Relaxed structures from a DFT study of interstitial H near the interface of amorphous Al2O3 on amorphous InGaZn4O7

They can include metastable forms and reference structures, such as a clean host or a free molecule. Learned potentials proposed many of the starting structures, and made any amorphous part.

A periodic cell (Al104Ga22HIn22O310Zn88, charge -1), relaxed in HSE06:
547
Lattice="11 11 0 -11 11 0 0 0 25.5228" pbc="T T T"
Al -7.358 12.347 0.001
Al 3.638 12.332 0.016
O -2.437 7.727 0.148
Zn 0.555 12.308 0.082
O -5.421 14.969 0.121
Zn 3.597 15.377 0.052
Zn 0.549 1.302 0.156
O 5.553 14.863 0.171
O -2.538 18.596 0.159
Al -0.288 4.565 0.289
Al -0.318 15.607 0.321
Zn 2.212 6.977 0.374
Zn -0.487 7.891 0.411
Zn -5.877 8.581 0.358
Zn 5.105 8.602 0.366
Zn 2.2 17.993 0.443
Ga -4.337 11.477 0.492
Ga 6.66 11.456 0.483
In -3.603 16.687 0.514
Zn -0.531 19.052 0.513
O -3.983 9.707 0.559
O 6.99 9.675 0.564
In -3.426 5.769 0.661
O 3.222 8.828 0.758
O -7.737 8.886 0.751
O 3.024 5.609 1.393
O -4.985 7.149 1.418
O 6.045 7.148 1.434
Zn 8.617 13.267 1.403
O 3.026 16.584 1.415
Zn -2.342 13.235 1.466
O -0.533 12.428 1.697
O 3.991 12.826 1.679
O -7.014 12.883 1.654
O -0.565 1.532 1.806
O -3.25 15.019 1.986
O -3.218 3.941 2.051
O -0.072 4.461 2.05
O 0.913 7.573 2.076
In -3.239 8.4 2.087
In 7.812 8.427 2.062
O -4.122 12.35 2.1
O 6.913 12.277 2.096
O -0.103 15.428 2.103
O 1.141 18.555 2.177
O -1.17 20.121 2.194
In 5.747 14.138 2.309
In -5.264 14.182 2.253
Zn 4.462 6.512 2.376
Zn 4.477 17.45 2.412
O -2.348 6.524 2.518
Zn 1.394 5.661 2.56
Zn 2.395 8.89 2.609
Zn -8.437 8.951 2.604
Zn 1.4 16.627 2.609
Zn 10.552 10.826 2.697
Zn -0.27 10.847 2.786
O -1.447 9.281 2.901
O -2.249 17.552 2.852
O -9.328 10.686 3.013
O 1.726 10.669 3.029
Ga 3.104 11.939 3.049
Ga -7.935 11.973 2.997
Zn 0.348 2.795 3.102
Zn 0.33 13.661 3.094
O -6.124 15.856 3.29
O 4.837 15.787 3.357
Zn -0.472 7.664 3.526
Zn -0.21 19.019 3.499
In -2.064 4.795 3.641
O -7.121 7.895 3.645
O 3.846 7.916 3.618
O -4.023 9.538 3.608
In -1.989 15.563 3.636
H -2.179 18.003 3.728
O 2.19 2.439 3.759
O 7.186 9.412 3.757
O -6.609 11.011 3.797
O 4.502 11.018 3.824
Zn -4.686 11.606 3.841
O 2.194 13.43 3.78
Zn 6.464 11.619 3.912
O -1.253 13.741 4.211
O -5.462 13.532 4.346
O 2.004 5.45 4.434
Zn 5.349 8.938 4.447
O 5.858 13.486 4.355
Zn -5.624 8.856 4.485
O 2 16.544 4.479
O -0.725 3.459 4.599
In 3.452 3.825 4.628
Ga -2.353 9.948 4.577
O 10.148 10.781 4.683
In 3.295 14.905 4.747
O -0.733 11.008 4.766
Zn -5.264 16.694 4.816
Zn -5.238 5.629 4.86
O 0.95 8.339 4.852
O -1.017 6.308 5.009
Zn -9.901 10.389 4.982
O -1.783 18.796 5.017
O 0.972 19.411 5.001
Zn 2.639 7.303 5.069
Ga 8.581 9.686 5.113
Zn 2.672 18.328 5.119
Zn 1.006 10.281 5.215
O -3.387 16.001 5.231
O -3.387 5 5.314
O -3.355 11.36 5.336
O 7.609 11.256 5.516
O -4.665 7.309 5.575
O 6.285 7.337 5.63
In 0.409 4.819 5.711
Zn -6.761 11.449 5.683
Zn 4.241 11.446 5.701
In 0.264 15.976 5.722
O -2.104 8.581 5.781
Zn -1.647 12.549 5.778
Ga -2.877 6.822 5.918
Ga -3.015 17.701 5.987
O 4.664 15.545 6.108
O -6.357 15.62 6.081
O -5.929 9.732 6.194
O 5.053 9.716 6.192
O -8.628 11.199 6.17
O 2.383 11.242 6.174
In -4.585 14.175 6.192
In 6.494 14.168 6.225
Zn 9.301 12.044 6.274
In -0.266 7.904 6.57
O 1.778 14.644 6.605
O 1.793 3.542 6.676
In -0.263 19.169 6.742
O -7.67 7.697 6.885
O 3.201 7.733 6.858
Zn -4.381 10.807 6.912
O 9.117 9.514 6.991
O -5.683 12.444 6.988
O 5.285 12.47 7.01
Zn 1.484 12.707 6.966
Zn 1.515 1.617 7.072
Zn 6.483 10.829 7.066
O -2.858 13.402 7.13
Zn -5.647 8.114 7.255
Zn 5.218 8.145 7.293
O 8.177 13.334 7.253
O 0.562 6.132 7.413
Zn -8.115 9.595 7.438
Zn 2.697 9.604 7.449
O 0.532 17.324 7.428
O 0.689 9.468 7.46
O -0.327 12.483 7.521
O -0.294 1.363 7.645
O -2.25 6.885 7.737
O -2.352 17.832 7.686
O 0.991 20.324 7.86
Zn 4.685 5.115 7.981
Zn 4.689 16.113 7.977
Zn 2.307 6.777 8.249
O 6.269 15.03 8.206
O -4.73 15.07 8.175
Zn 2.27 17.906 8.282
O -4.241 9.623 8.431
Ga 1.962 3.819 8.524
Zn -1.306 13.882 8.471
Ga 1.959 14.874 8.472
Zn -1.288 2.819 8.585
O -5.367 6.734 8.562
O 5.554 6.76 8.564
O 6.569 9.689 8.588
Zn 0.009 10.87 8.605
Zn -6.745 12.208 8.594
Zn 4.187 12.193 8.585
Zn 0.063 21.742 8.742
Zn -3.969 13.417 8.823
Zn -3.688 5.618 8.867
Zn -0.758 5.709 8.95
In 8.326 8.688 8.88
O 3.739 10.329 8.902
O -8.442 13.11 8.912
O 2.515 13.152 8.858
Zn 6.997 13.377 8.889
Zn -3.686 16.686 8.859
Zn -0.744 16.742 8.922
O -7.102 10.323 8.957
O 3.104 5.107 9.113
In -2.667 8.507 9.12
O 3.102 16.144 9.084
O -2.212 15.482 9.328
O 0.386 3.976 9.422
O -2.209 4.459 9.364
O 0.392 15.034 9.383
O -1.502 10.129 9.681
O 9.499 10.146 9.836
O 2.371 7.733 9.865
O -5.285 12.447 9.923
O 5.637 12.427 9.952
O 2.538 18.659 9.998
Zn -5.287 10.249 10.089
O -2.396 13.062 10.075
O 8.584 13.051 10.143
O 1.139 10.985 10.234
O -0.527 7.106 10.272
Zn 5.704 10.325 10.253
O -9.798 10.986 10.348
O -0.438 18.09 10.275
O -3.389 18.253 10.294
O -3.45 7.11 10.426
Zn -5.477 7.293 10.409
Zn 5.609 7.373 10.4
In -8.129 9.623 10.701
In 2.829 9.63 10.674
Ga -2.426 11.387 10.807
Ga 8.589 11.399 10.936
In 2.123 12.715 10.94
In -8.825 12.708 11.019
Ga -2.567 3.687 11.142
Ga 1.105 7.261 11.073
Ga -2.55 14.703 11.092
Ga 1.161 18.257 11.112
Zn 3.511 5.139 11.213
Zn 3.467 16.137 11.185
O -6.201 8.867 11.274
O 4.748 8.883 11.266
Zn 0.419 4.403 11.388
Zn -0.222 9.968 11.371
O -3.821 10.421 11.367
Ga -5.57 13.486 11.4
Ga 5.375 13.5 11.413
O -4.369 14.908 11.358
O 6.608 14.894 11.375
Zn 0.397 15.428 11.351
O 7.137 10.554 11.541
O -7.266 14.21 11.52
O 3.676 14.205 11.475
Zn -0.201 20.983 11.464
Zn -1.969 18.041 11.611
Zn -2.004 6.959 11.726
O -7.462 11.336 11.82
O 3.456 11.339 11.81
O -1.404 15.976 11.827
O -1.384 4.94 11.862
O 4.991 6.18 11.919
O -6.053 6.143 11.951
O 1.196 8.822 12.035
O 1.73 5.771 12.056
O 0.709 13.673 12.13
O 1.72 16.747 12.099
O 1.221 19.815 12.076
O 0.754 2.678 12.193
O -1.215 11.412 12.174
O 9.827 11.444 12.275
O -1.591 8.651 12.651
O -1.581 19.654 12.683
Zn -4.537 5.304 12.795
Zn -4.501 16.321 12.774
O -2.535 2.654 12.925
O -2.515 13.661 12.89
Zn -6.264 7.852 12.984
Zn 4.735 7.862 12.98
Zn -3.249 9.595 13.014
Zn 7.771 9.586 13.07
O -5.338 12.645 13.136
Ga -0.806 12.967 13.094
Ga -0.794 2.016 13.184
O 5.588 12.671 13.161
Al -6.845 11.542 13.424
Al 4.08 11.552 13.417
O -3.001 6.241 13.623
O -3 17.256 13.621
Zn 0.025 8.593 13.688
Zn 0.039 19.583 13.72
Zn -1.333 5.303 13.81
Zn -1.32 16.329 13.77
O 3.012 7.548 13.885
O 3.023 18.538 13.905
Al 2.019 6.081 14.034
Al 2.026 17.07 14.04
O -4.652 8.332 14.11
O 6.333 8.342 14.113
Ga -3.862 13.445 14.112
Ga 7.108 13.423 14.131
Zn 1.544 13.739 14.133
Zn 4.305 14.243 14.106
Zn -6.675 14.274 14.06
Zn 1.601 2.696 14.162
O 2.736 4.44 14.242
O 0.238 6.681 14.243
O -6.762 9.995 14.35
O 4.218 10.009 14.341
O -7.777 12.672 14.289
O 3.141 12.668 14.289
O -4.808 15.081 14.335
O 2.744 15.435 14.262
O 0.252 17.687 14.267
O -0.466 3.755 14.409
O 0.168 12.289 14.437
O -0.422 14.798 14.394
O 6.19 15.074 14.358
O 0.219 1.294 14.487
O -3.777 10.636 14.614
O 7.21 10.65 14.642
O 1.239 9.654 14.828
Al 2.852 8.94 14.941
O 1.254 20.651 14.864
Al -3.431 7.321 14.978
Al -8.133 8.931 14.96
Al -3.439 18.325 14.974
Al -5.198 9.761 15.255
Al 5.781 9.777 15.257
Al -10.62 11.017 15.59
Al 0.37 11.027 15.553
O -3.194 12.895 15.766
O 7.797 12.893 15.787
O -1.964 7.837 15.851
O -1.991 18.854 15.861
O 4.349 5.696 16.005
O 1.841 6.023 16
O -1.279 10.435 15.96
O 9.724 10.437 15.978
Al -2.868 11.189 15.981
Al 8.131 11.185 16.002
O 4.355 16.684 16.032
O 1.851 17.011 16.025
Al -0.229 3.782 16.122
Al 2.979 4.435 16.148
Al 0.205 6.717 16.065
Al -0.232 14.798 16.112
Al -5.101 15.783 16.052
Al 5.903 15.78 16.065
Al 0.223 17.705 16.081
O -4.184 6.38 16.237
O 4.59 14.237 16.171
O -6.401 14.253 16.16
Al 2.972 15.43 16.166
O -4.187 17.38 16.235
O 1.504 3.267 16.271
O 1.495 14.27 16.28
O -0.882 5.431 16.602
O -7.816 8.415 16.604
O 3.172 8.431 16.586
O -5.657 11.166 16.555
O 5.317 11.17 16.569
O -0.888 16.441 16.608
O -4.643 8.898 16.705
O 6.328 8.903 16.7
O -3.601 4.164 16.988
Al -1.266 8.976 16.963
O -3.599 15.164 16.969
Al -1.268 19.97 16.973
O 0.334 8.204 17.062
O -10.094 11.546 17.1
O 0.917 11.545 17.06
Al -6.149 12.785 17.102
Al 4.836 12.784 17.129
O 0.332 19.193 17.076
O -1.145 13.892 17.243
O -1.149 2.888 17.254
Al 3.487 6.501 17.384
Al 3.502 17.486 17.412
Al 1.626 2.009 17.541
Al -2.443 5.368 17.547
Al 1.616 13.008 17.539
Al -3.025 13.55 17.517
Al 7.961 13.545 17.532
Al -2.458 16.383 17.533
O -3.256 11.006 17.725
O 7.73 10.997 17.738
Al -4.583 7.454 17.797
Al 6.409 7.461 17.785
Al 1.919 8.669 17.829
Al 1.924 19.643 17.841
O 3.068 4.733 17.93
O -7.705 12.531 17.929
Al -4.911 10.242 17.973
Al 6.071 10.244 17.976
O 3.282 12.542 17.959
O 3.081 15.718 17.953
O -4.821 13.338 18.197
O 6.168 13.339 18.217
O -5.985 6.569 18.447
O 5.001 6.575 18.418
O -3.223 6.592 18.57
O 2.401 7.201 18.611
O -3.237 17.598 18.568
O 2.416 18.186 18.635
O -1.509 9.437 18.665
O -1.512 20.432 18.672
O -8.77 10.026 18.84
O 2.216 10.043 18.848
O 1.094 2.946 18.933
O 1.09 13.941 18.939
Al -0.805 3.067 19.104
O -1.834 4.571 19.103
O -5.001 8.821 19.082
O 5.986 8.823 19.073
O -2.201 12.902 19.08
O 8.788 12.891 19.085
Al -0.801 14.086 19.103
O -1.839 15.58 19.09
Al -2.053 11.143 19.232
Al 8.937 11.132 19.241
Al -7.663 11.336 19.234
O -5.905 11.128 19.314
O 5.084 11.129 19.335
Al 3.326 11.348 19.264
Al 2.506 4.192 19.482
Al 2.511 15.182 19.503
Al -5.262 14.093 19.706
Al 5.736 14.091 19.731
Al 5.176 5.925 20.044
O -4.561 15.689 20.04
O -4.555 4.685 20.056
O 1.122 5.293 20.062
Al -2.825 5.625 20.148
Al -5.815 5.925 20.08
O 0.727 8.414 20.145
Al -0.998 8.507 20.058
O -7.06 14.098 20.078
O 3.942 14.096 20.122
O 1.14 16.293 20.086
Al -2.824 16.631 20.139
O 0.738 19.409 20.14
Al -0.987 19.511 20.064
Al 2.012 6.959 20.315
O 10.68 11.247 20.253
O -0.32 11.256 20.266
Al 2.035 17.955 20.346
Al -9.811 10.144 20.41
Al 1.181 10.145 20.429
O -1.669 6.998 20.456
Al 5.032 8.64 20.544
O -1.672 18.007 20.451
O 3.557 5.567 20.608
Al -5.947 8.631 20.567
O -3.232 10.812 20.551
O 7.763 10.795 20.565
O 3.57 16.568 20.648
Al -4.887 11.336 20.847
O -8.542 11.425 20.772
O 2.446 11.42 20.802
O -0.479 3.009 20.944
Al 6.112 11.331 20.866
O -7.672 8.32 20.983
O 3.308 8.328 20.955
O -0.472 14.036 20.951
O 5.843 7.149 21.149
O -5.104 13.056 21.127
O -5.135 7.145 21.185
O 5.907 13.056 21.153
Al 0.558 4.348 21.408
Al 0.572 15.364 21.438
O -1.475 9.186 21.639
O -5.688 9.979 21.649
O -1.46 20.19 21.648
Al -0.25 1.406 21.665
O 5.306 9.964 21.654
Al -0.247 12.431 21.668
Al -6.761 13.603 21.807
Al 4.262 13.619 21.858
O 2.179 3.747 22.01
O -2.626 5.541 22.01
O -2.605 16.53 21.999
O 1.833 6.634 22.116
O 2.188 14.759 22.053
Al -1.964 7.287 22.179
Al -2.583 10.484 22.22
Al 8.4 10.451 22.241
O 1.842 17.643 22.154
Al -1.954 18.278 22.179
O -10.036 10.066 22.332
O 0.954 10.068 22.363
Al 3.272 5.323 22.47
O -1.75 12.119 22.529
O 9.252 12.084 22.54
Al 3.28 16.327 22.521
Al -8.639 11.301 22.561
Al 2.351 11.314 22.596
Al 2.979 8.053 22.723
Al -8.007 8.049 22.757
O -7.036 12.134 22.757
O 3.965 12.134 22.778
O -6.307 15.055 22.762
O 4.714 15.065 22.828
O 1.084 1.6 22.916
O -0.219 4.813 22.942
O 1.067 12.614 22.943
Al 5.963 7.21 23.014
O -3.357 7.919 22.996
O 7.628 7.919 22.955
O -4.148 11.313 22.982
O 6.842 11.303 22.982
O -0.208 15.824 22.969
O 4.207 6.807 23.117
Al -5.01 7.194 23.073
O -6.772 6.806 23.16
Al -2.047 4.575 23.326
O -0.554 7.486 23.252
Al -2.027 15.566 23.317
O -0.55 18.491 23.255
Al -0.373 20.3 23.347
Al -0.377 9.297 23.362
Al -5.915 10.55 23.374
Al 5.072 10.539 23.375
O -3.437 14.358 23.357
O 7.563 14.359 23.382
O -7.73 9.837 23.468
O 3.274 9.817 23.458
Al 7.905 12.64 23.535
Al 0.827 6.348 23.631
Al -3.087 12.643 23.551
Al 1.668 3.246 23.745
Al 0.83 17.376 23.692
Al 1.655 14.283 23.784
O -2.028 9.934 23.887
O 8.951 9.883 23.91
Al -4.965 15.184 23.899
Al 6.051 15.195 24.003
O 2.279 5.074 24.051
O 5.76 8.823 24.074
O -5.232 8.851 24.072
O 2.265 16.092 24.1
O -4.486 16.847 24.081
O -4.444 5.854 24.198
O 1.955 7.848 24.201
O 1.972 18.855 24.247
Al 7.685 8.804 24.538
Al -3.29 8.869 24.54
O -7.94 13.746 24.728
O 3.028 13.735 24.763
Al 2.138 9.548 24.977
Al -8.848 9.572 24.989
O 0.332 20.572 25.025
O 0.413 3.135 25.058
O -1.912 4.713 25.103
O 0.315 9.511 25.067
O -5.926 11.416 25.056
O 5.062 11.379 25.067
O 0.394 14.183 25.081
O -1.935 15.727 25.093
O 8.022 12.441 25.252
O -2.988 12.48 25.273
O 0.348 6.146 25.389
O 2.199 11.305 25.418
Zn 3.59 4.412 25.518
O -8.799 11.327 25.489
O 0.298 17.219 25.464
